Relaxed crystal structures

Sr2InO3Cl (P4/nmm), relaxed in r2SCAN+rVV10:
{"group": "P4/nmm", "origin": 2, "cell": {"a": 4.115, "c": 14.223}, "sites": [["Sr", "2c", 0.25, 0.25, 0.095], ["Sr", "2c", 0.25, 0.25, 0.3515], ["In", "2c", 0.25, 0.25, 0.7842], ["O", "2c", 0.25, 0.25, 0.9303], ["O", "4f", 0.75, 0.25, 0.2423], ["Cl", "2c", 0.25, 0.25, 0.5718]]}

InCrO4Cl (P4/n), relaxed in r2SCAN+rVV10:
{"group": "P4/n", "origin": 2, "cell": {"a": 6.767, "c": 5.023}, "sites": [["Cr", "2a", 0.25, 0.75, 0], ["In", "2c", 0.25, 0.25, 0.2006], ["Cl", "2c", 0.25, 0.25, 0.6922], ["O", "8g", 0.3012, 0.56, 0.1901]]}

InCrO4Cl (C2/m), relaxed in r2SCAN+rVV10:
{"group": "C2/m", "cell": {"a": 8.355, "b": 6.87, "c": 8.751, "beta": 113.07}, "sites": [["In", "4i", 0.9428, 0, 0.7721], ["Cr", "4i", 0.3194, 0, 0.6502], ["Cl", "4i", 0.2145, 0, 0.0383], ["O", "4i", 0.1285, 0, 0.6593], ["O", "4i", 0.289, 0, 0.4526], ["O", "8j", 0.4307, 0.1921, 0.7441]]}

In2TeO6 (P42/mnm), relaxed in r2SCAN+rVV10:
{"group": "P4_2/mnm", "cell": {"a": 4.789, "c": 9.621}, "sites": [["Te", "2a", 0, 0, 0], ["In", "4e", 0, 0, 0.3346], ["O", "4f", 0.2849, 0.2849, 0], ["O", "8j", 0.3133, 0.3133, 0.3482]]}

MgInIO6 (P42nm), relaxed in r2SCAN+rVV10:
{"group": "P4_2nm", "cell": {"a": 4.713, "c": 9.338}, "sites": [["I", "2a", 0, 0, 0], ["Mg", "2a", 0, 0, 0.3348], ["In", "2a", 0, 0, 0.6643], ["O", "4c", 0.282, 0.282, 0.9956], ["O", "4c", 0.3086, 0.3086, 0.352], ["O", "4c", 0.3173, 0.3173, 0.6537]]}

ZnInIO6 (P321), relaxed in r2SCAN+rVV10:
{"group": "P321", "cell": {"a": 8.698, "c": 4.775}, "sites": [["I", "1a", 0, 0, 0], ["I", "2d", "1/3", "2/3", 0.5089], ["In", "3e", 0.3694, 0, 0], ["Zn", "3f", 0.7102, 0, 0.5], ["O", "6g", 0.1145, 0.9085, 0.7792], ["O", "6g", 0.4081, 0.5379, 0.7307], ["O", "6g", 0.2362, 0.7764, 0.2886]]}
